Relaxed structures from a DFT study of these cases:
- a Si dangling bond (backed by three Si, a model of the Pb1 centre) with added S near the interface of SiO2 on Si(001)
- a Si dangling bond (backed by three Si, a model of the Pb1 centre) near the interface of SiO2 on Si(001)

They can include metastable forms and reference structures, such as a clean host or a free molecule. Learned potentials proposed many of the starting structures, and made any amorphous part.

A periodic cell (H5O86SSi166, charge +1), relaxed in HSE06:
258
Lattice="12.1738 0 0 0 12.1738 0 -0.3008 0.1299 29.8115" pbc="T T T"
O 0.938 8.336 0.047
O 5.964 6.062 0.104
Si 5.43 1.05 0.245
Si 9.331 11.3 0.154
O 3.865 1.514 0.426
Si 2.446 8.933 0.382
O 10.364 10.119 0.513
Si 2.311 0.944 0.591
Si 4.474 5.563 0.59
Si 11.903 3.924 0.739
Si 7.443 6.648 0.663
Si 11.692 7.701 0.657
Si 7.072 10.725 0.77
Si 9.559 3.302 0.892
O 9.868 0.336 1.07
Si 2.362 10.974 1.694
Si 3.498 7.329 1.848
Si 7.137 8.628 1.899
Si 10.882 9.461 1.941
Si 1.089 2.438 1.961
Si 8.412 4.994 2.019
Si 12.076 5.88 1.994
Si 6.17 0.128 2.237
Si 4.724 3.926 2.249
Si 9.671 1.442 2.255
Si 5.3 8.019 3.246
Si 0.52 10.428 3.164
Si 4.157 11.544 3.229
Si 1.737 6.642 3.27
Si 8.994 9.128 3.319
Si 2.867 3.108 3.359
Si 6.685 4.25 3.416
Si 10.23 5.566 3.401
Si 11.583 1.799 3.486
Si 7.894 0.772 3.599
Si 3.536 1.21 4.621
Si 5.95 6.184 4.637
Si 1.109 8.559 4.552
Si 10.862 3.698 4.715
Si 9.618 7.368 4.748
Si 4.734 9.784 4.681
Si 8.447 10.964 4.724
Si 12.123 12.109 4.737
Si 2.345 4.941 4.751
Si 7.214 2.534 4.907
Si 11.497 7.982 6.016
Si 2.904 9.145 6.001
Si 6.583 10.37 6.039
Si 1.757 0.612 6.053
Si 5.317 1.844 6.067
Si 9.086 3.112 6.148
Si 0.503 4.307 6.07
Si 4.188 5.525 6.058
Si 7.788 6.727 6.055
Si 10.271 11.552 6.079
Si 9.665 1.229 7.42
Si 1.123 2.459 7.393
Si 4.759 3.684 7.413
Si 12.085 6.152 7.395
Si 3.549 7.351 7.4
Si 7.185 8.551 7.417
Si 10.877 9.751 7.441
Si 2.344 10.963 7.402
Si 5.975 12.194 7.405
Si 8.425 4.933 7.454
Si 7.814 0.64 8.747
Si 11.48 1.86 8.767
Si 2.936 3.082 8.759
Si 6.589 4.28 8.776
Si 10.269 5.542 8.773
Si 1.734 6.725 8.76
Si 5.375 7.935 8.779
Si 9.031 9.136 8.777
Si 0.522 10.391 8.778
Si 4.157 11.573 8.763
Si -0.087 0.053 10.129
Si 3.546 1.246 10.101
Si 7.221 2.461 10.121
Si 10.882 3.699 10.117
Si 2.351 4.901 10.124
Si 5.972 6.096 10.146
Si 1.113 8.547 10.105
Si 4.773 9.765 10.124
Si 8.422 10.992 10.101
Si 9.629 7.315 10.155
Si 5.378 1.845 11.447
Si 2.938 9.135 11.447
Si 1.732 0.661 11.489
Si 9.048 3.105 11.471
Si 0.551 4.275 11.481
Si 4.152 5.495 11.524
Si 7.803 6.676 11.515
Si 11.47 7.931 11.47
Si 6.599 10.395 11.461
Si 10.245 11.623 11.457
Si 9.666 1.296 12.818
Si 4.79 3.635 12.846
Si -0.048 6.101 12.812
Si 7.175 8.549 12.785
Si 10.821 9.771 12.771
Si 2.319 10.959 12.767
Si 5.985 12.222 12.823
Si 1.172 2.482 12.896
Si 8.429 4.861 12.922
Si 3.517 7.346 12.854
Si 8.977 9.199 14.112
Si 0.49 10.323 14.089
Si 4.13 11.55 14.119
Si 7.815 0.747 14.155
Si 11.481 1.897 14.209
Si 10.343 5.505 14.182
Si 1.723 6.694 14.246
Si 5.36 7.977 14.157
Si 3.037 3.009 14.284
Si 6.559 4.219 14.275
Si 9.708 7.4 15.418
Si 8.36 11.066 15.427
Si -0.111 12.15 15.416
Si 5.958 6.16 15.476
Si 4.761 9.783 15.533
Si 3.581 1.094 15.613
Si 10.91 3.707 15.631
Si 2.493 4.892 15.592
Si 1.04 8.542 15.552
Si 7.131 2.386 15.74
Si 7.928 6.59 16.626
Si 10.27 11.43 16.716
Si 1.771 0.096 16.796
Si 2.824 9.347 16.809
Si 6.427 10.926 16.757
Si 8.87 3.553 16.874
Si 0.675 4.317 16.916
Si 11.238 8.454 16.873
Si 5.524 1.036 16.986
Si 4.294 5.566 17.005
O 8.275 5.063 17.095
O 10.723 9.948 17.234
O 2.316 10.815 17.303
O 0.387 5.77 17.586
H 4.784 4.336 17.692
H 10.026 0.137 17.888
O 7.834 7.63 17.874
O 3.07 8.411 18.142
O 6.865 10.153 18.148
O 1.272 0.764 18.19
O 1.052 3.341 18.165
O 9.195 3.107 18.413
O 11.33 7.831 18.376
Si 4.14 7.291 18.644
Si 11.694 6.334 18.824
Si 7.019 8.673 18.788
O 5.534 8.062 18.941
Si 1.593 2.093 19.031
O 10.357 5.455 18.96
Si 4.6 1.327 19.196
O 3.203 2.191 19.223
Si 9.658 4.143 19.58
O 4.296 12.012 19.797
O 3.72 6.707 20.122
O 5.639 2.091 20.174
O 0.396 6.314 20.157
O 7.833 8.811 20.169
O 0.792 1.982 20.431
O 8.411 4.642 20.445
O 10.758 3.396 20.454
H 2.11 11.012 20.619
O 6.078 5.722 20.795
O 10.6 0.854 21.097
O 8.015 1.448 21.082
Si 11.534 2.184 21.149
H 2.388 7.946 21.086
O 8.73 11.125 21.099
Si 3.45 11.389 21.059
Si 4.707 6.35 21.379
Si 6.563 2.004 21.497
Si 7.265 4.91 21.523
Si 8.122 9.683 21.498
Si 9.131 0.413 21.626
Si 0.525 6.916 21.645
O 1.687 8.027 21.737
O 4.202 10.095 21.671
O 6.722 3.497 22.091
O 11.304 7.598 22.061
O 3.364 0.348 22.215
O 5.049 7.696 22.19
O 4.013 5.225 22.304
O 6.721 9.808 22.279
O 9.187 9.003 22.48
O 5.879 1.061 22.63
O 0.797 5.642 22.605
Si 5.236 9.255 22.567
O 11.753 2.639 22.683
O 7.755 5.798 22.786
O 9.08 0.483 23.244
Si 4.361 1.124 23.211
O 3.926 2.672 23.19
O 9.963 4.563 23.213
Si 10.368 8.207 23.206
Si 3.892 4.225 23.568
Si 10.996 3.489 23.828
Si 8.941 5.628 23.869
Si 1.081 5.271 24.138
O 9.702 7.027 24.101
O 11.256 9.13 24.203
O 5.002 9.439 24.168
O 2.473 4.494 24.276
O 11.387 0.264 24.412
Si 9.914 0.899 24.55
O 4.284 0.434 24.684
O 10.1 2.492 24.727
O -0.074 4.28 24.701
O 5.055 4.529 24.662
O 1.735 12.007 24.936
O 1.116 6.63 24.993
O 4.783 7.072 25.096
O 8.395 5.087 25.287
Si 5.432 8.515 25.427
O 7.056 8.511 25.604
Si 0.263 12.142 25.583
Si 3.117 12.254 25.744
Si 4.946 5.647 25.822
Si 11.182 9.359 25.809
O 9.218 0.339 25.873
O 9.6 9.393 26.122
O -0.23 10.733 26.25
Si 1.116 7.346 26.431
O 2.268 8.478 26.44
O 0.366 1.261 26.601
O 11.877 8.121 26.611
Si 8.073 9.277 26.609
O 2.966 1.36 26.742
Si 7.729 5.135 26.746
O 6.28 5.833 26.702
O 3.265 10.965 26.701
O 3.705 5.249 26.762
O 7.493 10.776 26.787
O 4.805 8.963 26.857
Si 8.34 12.104 27.136
Si 3.3 9.441 27.215
O 7.364 3.668 27.287
Si 1.612 1.902 27.453
O 7.382 1.139 27.559
O 1.784 3.527 27.594
O 1.391 6.183 27.552
O 8.722 5.937 27.748
Si 2.488 4.993 27.772
O 8.133 8.517 28.038
Si 7.311 2.511 28.383
O 9.28 11.773 28.409
Si 8.717 7.199 28.783
O 2.951 9.296 28.797
O 1.387 1.228 28.913
H -0.148 4.277 29.147
S 5.297 11.437 29.087
O 5.937 2.385 29.279
O 3.154 5.153 29.256
O 10.233 7.454 29.349
O 8.569 2.792 29.353

A periodic cell (H5O86SSi166, net moment 1 μB), relaxed in HSE06:
258
Lattice="12.1738 0 0 0 12.1738 0 -0.3008 0.1299 29.8115" pbc="T T T"
O 5.98 6.082 0.135
O 0.952 8.321 0.055
Si 9.478 11.282 0.136
O 3.788 1.497 0.261
Si 2.45 8.951 0.408
O 10.556 10.154 0.516
Si 2.266 0.954 0.57
Si 5.296 1.961 0.714
Si 4.485 5.572 0.651
Si 7.469 6.605 0.7
Si 11.718 7.681 0.68
Si 11.918 3.919 0.778
Si 7.306 10.523 0.792
Si 9.576 3.308 0.937
O 9.945 0.37 1.006
Si 2.347 10.992 1.684
Si 3.521 7.357 1.834
Si 6.042 0.065 1.894
Si 1.115 2.441 1.99
Si 12.107 5.875 2.023
Si 7.235 8.538 2.014
Si 10.954 9.449 1.969
Si 4.829 3.766 2.09
Si 8.424 4.975 2.077
Si 9.678 1.413 2.242
Si 0.555 10.427 3.196
Si 4.164 11.551 3.18
Si 2.931 3.148 3.334
Si 1.779 6.65 3.281
Si 5.316 8.01 3.272
Si 7.806 0.685 3.423
Si 6.646 4.298 3.436
Si 10.258 5.564 3.422
Si 9.077 9.102 3.364
Si 11.588 1.792 3.486
Si 3.554 1.227 4.58
Si 1.147 8.555 4.569
Si 10.883 3.687 4.721
Si 2.375 4.923 4.74
Si 5.999 6.187 4.669
Si 4.758 9.806 4.658
Si 8.442 10.969 4.677
Si -0.038 12.113 4.746
Si 7.211 2.482 4.791
Si 9.676 7.352 4.793
Si 1.788 0.618 6.035
Si 5.342 1.837 6.03
Si 11.544 7.98 6.044
Si 2.941 9.157 6.001
Si 6.604 10.374 6.027
Si 9.067 3.076 6.09
Si 0.531 4.315 6.064
Si 4.209 5.533 6.059
Si 7.811 6.749 6.075
Si 10.263 11.563 6.056
Si 9.673 1.234 7.406
Si 1.149 2.462 7.38
Si 4.786 3.677 7.391
Si 8.434 4.91 7.421
Si -0.062 6.141 7.408
Si 3.575 7.355 7.399
Si 7.212 8.568 7.424
Si 10.883 9.765 7.429
Si 2.363 10.972 7.394
Si 5.992 12.2 7.388
Si 7.827 0.642 8.74
Si 11.498 1.863 8.748
Si 2.964 3.081 8.746
Si 6.606 4.277 8.764
Si 10.276 5.526 8.754
Si 1.76 6.729 8.762
Si 5.396 7.943 8.779
Si 9.049 9.15 8.782
Si 0.534 10.403 8.765
Si 4.178 11.578 8.755
Si -0.073 0.061 10.121
Si 3.566 1.25 10.096
Si 7.237 2.463 10.116
Si 10.9 3.697 10.109
Si 2.378 4.9 10.117
Si 5.992 6.095 10.137
Si 9.64 7.307 10.139
Si 1.125 8.555 10.096
Si 4.788 9.771 10.121
Si 8.439 11.003 10.104
Si 5.395 1.85 11.446
Si 2.95 9.142 11.442
Si 1.748 0.667 11.482
Si 9.065 3.106 11.466
Si 0.571 4.278 11.472
Si 4.173 5.497 11.521
Si 7.819 6.679 11.509
Si 11.481 7.929 11.457
Si 6.613 10.401 11.461
Si 10.261 11.632 11.456
Si 9.681 1.302 12.82
Si 4.807 3.64 12.848
Si -0.032 6.103 12.804
Si 3.532 7.35 12.848
Si 7.189 8.552 12.78
Si 10.833 9.771 12.762
Si 2.332 10.965 12.763
Si 5.999 12.228 12.825
Si 1.188 2.487 12.892
Si 8.446 4.864 12.917
Si 8.99 9.203 14.108
Si 0.501 10.325 14.082
Si 4.142 11.557 14.12
Si 7.829 0.753 14.157
Si 11.497 1.904 14.208
Si 10.358 5.511 14.177
Si 1.738 6.697 14.241
Si 5.374 7.982 14.154
Si 3.051 3.014 14.284
Si 6.577 4.224 14.275
Si 9.72 7.405 15.415
Si 8.372 11.069 15.427
Si -0.099 12.152 15.41
Si 5.974 6.166 15.477
Si 1.054 8.545 15.548
Si 4.774 9.787 15.532
Si 3.591 1.099 15.618
Si 10.924 3.714 15.63
Si 2.503 4.896 15.595
Si 7.144 2.391 15.745
Si 7.943 6.597 16.63
Si 10.284 11.433 16.712
Si 1.778 0.097 16.795
Si 2.837 9.352 16.805
Si 6.439 10.929 16.759
Si 8.884 3.56 16.874
Si 0.684 4.32 16.922
Si 11.251 8.457 16.868
Si 5.533 1.041 16.994
Si 4.308 5.572 17.003
O 8.291 5.071 17.103
O 10.739 9.952 17.234
O 2.329 10.818 17.305
O 0.401 5.767 17.608
H 4.797 4.345 17.698
H 10.042 0.138 17.885
O 7.848 7.634 17.884
O 3.083 8.417 18.14
O 1.269 0.757 18.192
O 1.054 3.335 18.169
O 6.877 10.157 18.152
O 9.213 3.113 18.415
O 11.34 7.835 18.374
Si 4.153 7.296 18.642
Si 11.7 6.342 18.834
Si 7.031 8.678 18.794
O 5.546 8.066 18.947
Si 1.587 2.085 19.035
O 10.362 5.466 18.977
Si 4.602 1.329 19.206
O 3.196 2.18 19.233
Si 9.662 4.149 19.585
O 4.31 12.014 19.817
O 3.728 6.716 20.122
O 5.625 2.109 20.19
O 0.392 6.335 20.174
O 7.838 8.822 20.18
O 0.779 1.974 20.433
O 8.405 4.64 20.442
O 10.757 3.404 20.469
H 2.125 11.003 20.622
O 6.079 5.732 20.801
O 10.583 0.866 21.119
O 7.995 1.459 21.095
H 2.415 7.925 21.073
O 8.715 11.141 21.113
Si 3.458 11.392 21.075
Si 11.528 2.189 21.164
Si 4.708 6.358 21.384
Si 6.546 2.021 21.515
Si 7.269 4.921 21.528
Si 8.123 9.693 21.512
Si 9.111 0.429 21.647
Si 0.536 6.944 21.658
O 1.725 8.028 21.734
O 4.212 10.11 21.704
O 6.719 3.514 22.105
O 11.338 7.668 22.072
O 3.348 0.359 22.221
O 5.048 7.702 22.199
O 4.008 5.236 22.306
O 6.726 9.804 22.3
O 9.198 9.026 22.49
O 0.778 5.67 22.624
Si 5.241 9.256 22.594
O 5.855 1.083 22.65
O 11.757 2.643 22.696
O 7.772 5.819 22.777
Si 4.332 1.144 23.225
O 3.895 2.691 23.183
O 9.97 4.574 23.206
Si 10.385 8.243 23.222
O 9.047 0.504 23.262
Si 3.878 4.241 23.575
Si 10.994 3.498 23.836
Si 8.956 5.648 23.864
O 9.727 7.041 24.09
Si 1.068 5.297 24.158
O 11.249 9.165 24.238
O 5.01 9.425 24.194
O 2.462 4.522 24.28
O 11.317 0.252 24.468
Si 9.857 0.922 24.586
O 4.24 0.465 24.698
O 10.085 2.512 24.73
O -0.081 4.294 24.711
O 5.045 4.528 24.665
O 1.1 6.654 25.012
O 1.697 12.009 24.973
O 4.813 7.06 25.142
O 8.407 5.121 25.279
Si 5.437 8.513 25.467
Si 0.225 12.164 25.622
O 7.058 8.517 25.652
Si 11.171 9.381 25.849
Si 3.083 12.281 25.775
O 9.089 0.417 25.89
Si 4.951 5.622 25.854
O 9.586 9.416 26.148
O -0.251 10.755 26.303
O 2.261 8.512 26.437
Si 1.117 7.371 26.453
O 0.321 1.312 26.594
O 11.872 8.14 26.634
O 6.287 5.753 26.738
Si 8.069 9.283 26.666
O 3.284 10.996 26.725
O 2.912 1.388 26.758
Si 7.761 5.103 26.751
O 3.693 5.232 26.768
O 4.796 8.978 26.881
O 7.471 10.774 26.865
O 7.477 3.595 27.224
Si 3.292 9.467 27.235
Si 8.309 12.115 27.2
Si 1.563 1.93 27.48
O 1.76 3.552 27.631
O 1.403 6.21 27.566
O 7.341 1.091 27.746
Si 2.49 5.01 27.811
O 8.73 5.925 27.759
O 8.152 8.504 28.079
Si 7.312 2.546 28.429
O 9.356 11.744 28.377
Si 8.729 7.174 28.818
O 2.929 9.324 28.802
O 1.274 1.227 28.912
H -0.155 4.283 29.181
O 5.919 2.616 29.266
O 3.168 5.184 29.275
O 8.574 2.839 29.385
O 10.247 7.442 29.373
S 5.316 11.295 29.573

A periodic cell (H5O86SSi166, charge -1), relaxed in HSE06:
258
Lattice="12.1738 0 0 0 12.1738 0 -0.3008 0.1299 29.8115" pbc="T T T"
O 5.98 6.081 0.142
O 0.923 8.327 0.097
Si 9.302 11.254 0.169
O 3.801 1.491 0.292
Si 2.442 8.931 0.405
O 10.402 10.126 0.539
Si 2.288 0.937 0.575
Si 5.339 1.859 0.731
Si 4.494 5.55 0.659
Si 7.454 6.647 0.714
Si 11.685 7.696 0.706
Si 7.032 10.638 0.693
Si 11.916 3.92 0.792
Si 9.572 3.296 0.938
O 9.82 0.321 1.066
Si 2.383 10.98 1.675
Si 3.519 7.342 1.839
Si 7.184 8.632 1.949
Si 1.123 2.434 1.991
Si 12.09 5.881 2.037
Si 10.891 9.469 1.975
Si 6.165 0.101 2.062
Si 4.856 3.719 2.072
Si 8.419 4.988 2.063
Si 9.645 1.411 2.27
Si 0.547 10.438 3.167
Si 4.193 11.575 3.184
Si 2.944 3.153 3.328
Si 1.77 6.654 3.283
Si 5.322 8.025 3.26
Si 6.645 4.313 3.438
Si 10.239 5.571 3.429
Si 9.016 9.129 3.362
Si 11.581 1.794 3.477
Si 7.817 0.761 3.556
Si 3.552 1.235 4.585
Si 1.133 8.57 4.557
Si 10.876 3.693 4.723
Si 2.375 4.926 4.736
Si 5.992 6.205 4.661
Si 4.754 9.816 4.656
Si 8.447 10.992 4.717
Si -0.035 12.117 4.74
Si 9.647 7.377 4.783
Si 7.22 2.555 4.867
Si 1.785 0.63 6.037
Si 5.333 1.859 6.046
Si 11.528 7.992 6.032
Si 2.933 9.169 5.993
Si 6.595 10.386 6.038
Si 9.082 3.117 6.137
Si 0.529 4.322 6.06
Si 4.206 5.544 6.057
Si 7.801 6.759 6.081
Si 10.276 11.569 6.073
Si 5.987 0.042 7.396
Si 9.677 1.246 7.418
Si 1.144 2.472 7.384
Si 4.775 3.696 7.403
Si -0.068 6.154 7.4
Si 3.569 7.368 7.394
Si 7.207 8.579 7.431
Si 10.889 9.771 7.44
Si 2.36 10.983 7.394
Si 8.439 4.944 7.451
Si 7.827 0.653 8.745
Si 11.498 1.876 8.759
Si 2.956 3.095 8.755
Si 6.603 4.291 8.773
Si 10.283 5.552 8.772
Si 1.755 6.741 8.759
Si 5.39 7.953 8.781
Si 9.048 9.161 8.786
Si 0.538 10.41 8.774
Si 4.173 11.59 8.759
Si -0.071 0.07 10.127
Si 3.561 1.26 10.101
Si 7.236 2.474 10.121
Si 10.9 3.711 10.116
Si 2.371 4.914 10.121
Si 5.988 6.108 10.144
Si 1.127 8.563 10.102
Si 4.786 9.781 10.124
Si 8.439 11.013 10.109
Si 9.644 7.328 10.154
Si 5.394 1.857 11.448
Si 2.951 9.15 11.447
Si 1.747 0.675 11.489
Si 9.065 3.117 11.47
Si 0.569 4.289 11.48
Si 4.169 5.507 11.525
Si 7.818 6.69 11.514
Si 11.485 7.945 11.469
Si 6.613 10.41 11.463
Si 10.262 11.642 11.461
Si 5.999 0.062 12.827
Si 9.681 1.311 12.824
Si 4.805 3.648 12.849
Si -0.032 6.114 12.812
Si 7.189 8.562 12.786
Si 10.836 9.784 12.772
Si 2.332 10.973 12.769
Si 1.187 2.495 12.897
Si 8.446 4.873 12.921
Si 3.531 7.359 12.854
Si 8.992 9.212 14.113
Si 0.504 10.334 14.092
Si 4.143 11.563 14.124
Si 7.83 0.758 14.16
Si 11.497 1.91 14.213
Si 10.359 5.517 14.183
Si 1.738 6.705 14.248
Si 5.375 7.989 14.158
Si 3.052 3.021 14.288
Si 6.576 4.231 14.275
Si 9.723 7.412 15.419
Si 8.374 11.077 15.433
Si -0.097 12.16 15.42
Si 5.976 6.172 15.477
Si 4.775 9.794 15.537
Si 3.594 1.105 15.621
Si 10.925 3.719 15.635
Si 2.504 4.902 15.599
Si 1.055 8.552 15.557
Si 7.145 2.399 15.744
Si 7.944 6.601 16.628
Si 10.286 11.438 16.72
Si 1.783 0.103 16.8
Si 2.84 9.357 16.813
Si 6.441 10.935 16.763
Si 8.883 3.566 16.876
Si 0.687 4.322 16.925
Si 11.252 8.462 16.876
Si 5.536 1.048 16.995
Si 4.311 5.576 17.004
O 8.292 5.077 17.107
O 10.739 9.957 17.245
O 2.33 10.823 17.314
O 0.397 5.771 17.606
H 4.801 4.35 17.7
H 10.043 0.141 17.895
O 7.848 7.64 17.88
O 3.089 8.421 18.149
O 1.279 0.764 18.198
O 1.063 3.343 18.176
O 6.875 10.162 18.158
O 9.207 3.116 18.417
O 11.339 7.837 18.381
Si 4.157 7.297 18.645
Si 11.7 6.342 18.837
Si 7.034 8.682 18.796
Si 1.597 2.091 19.042
O 10.361 5.466 18.98
O 5.551 8.066 18.953
Si 4.61 1.331 19.207
O 3.207 2.187 19.239
Si 9.665 4.146 19.588
O 4.313 12.013 19.807
O 3.735 6.702 20.119
O 5.642 2.1 20.189
O 0.399 6.325 20.171
O 7.852 8.821 20.175
O 0.791 1.975 20.439
O 10.768 3.395 20.455
O 8.416 4.633 20.456
H 2.134 10.995 20.612
O 6.087 5.713 20.799
O 10.594 0.862 21.125
O 8.009 1.451 21.105
H 2.421 7.907 21.082
O 8.733 11.136 21.112
Si 3.466 11.384 21.066
Si 11.536 2.187 21.166
Si 4.718 6.345 21.383
Si 6.556 2.009 21.52
Si 7.275 4.911 21.539
Si 8.136 9.689 21.51
Si 9.125 0.421 21.659
Si 0.539 6.926 21.66
O 1.726 8.013 21.735
O 4.224 10.098 21.683
O 6.727 3.501 22.11
O 11.337 7.646 22.066
O 3.357 0.345 22.214
O 5.065 7.697 22.176
O 4.019 5.228 22.309
O 6.735 9.805 22.286
O 9.209 9.016 22.485
O 5.863 1.066 22.645
O 0.784 5.648 22.616
Si 5.251 9.249 22.582
O 11.761 2.65 22.692
O 7.768 5.81 22.789
Si 4.34 1.128 23.224
O 3.904 2.676 23.161
O 9.969 4.574 23.209
Si 10.394 8.232 23.222
O 9.06 0.485 23.273
Si 3.885 4.222 23.573
Si 10.992 3.495 23.838
Si 8.955 5.643 23.878
O 9.729 7.036 24.089
Si 1.073 5.28 24.155
O 11.272 9.152 24.223
O 5.018 9.411 24.176
O 2.463 4.497 24.267
O 11.348 0.267 24.447
Si 9.879 0.91 24.595
O 4.253 0.451 24.692
O 10.08 2.507 24.721
O -0.08 4.284 24.712
O 5.049 4.493 24.666
O 1.102 6.638 24.997
O 1.713 12.014 24.956
O 4.842 7.026 25.073
O 8.415 5.115 25.293
Si 5.449 8.481 25.44
O 7.072 8.494 25.618
Si 0.245 12.163 25.611
Si 4.96 5.612 25.837
Si 11.187 9.371 25.838
Si 3.099 12.254 25.773
O 9.159 0.403 25.917
O 9.602 9.385 26.119
O -0.243 10.753 26.279
Si 1.14 7.363 26.439
O 2.291 8.487 26.386
O 0.344 1.303 26.592
O 11.895 8.136 26.622
Si 8.076 9.277 26.633
O 6.288 5.765 26.724
O 3.279 10.946 26.681
O 2.932 1.358 26.76
Si 7.76 5.112 26.768
O 3.698 5.241 26.75
O 7.495 10.776 26.763
O 4.797 8.903 26.85
O 7.463 3.615 27.25
Si 3.315 9.431 27.231
Si 8.305 12.104 27.192
Si 1.589 1.915 27.483
O 1.788 3.54 27.616
O 1.412 6.197 27.551
O 7.345 1.112 27.673
Si 2.505 5.005 27.805
O 8.727 5.939 27.768
O 8.155 8.513 28.051
Si 7.319 2.529 28.428
O 9.287 11.729 28.415
Si 8.715 7.195 28.824
O 2.844 9.229 28.758
O 1.296 1.225 28.916
H -0.153 4.294 29.196
S 5.202 11.097 29.184
O 5.943 2.567 29.286
O 3.182 5.179 29.266
O 8.594 2.817 29.376
O 10.235 7.448 29.382
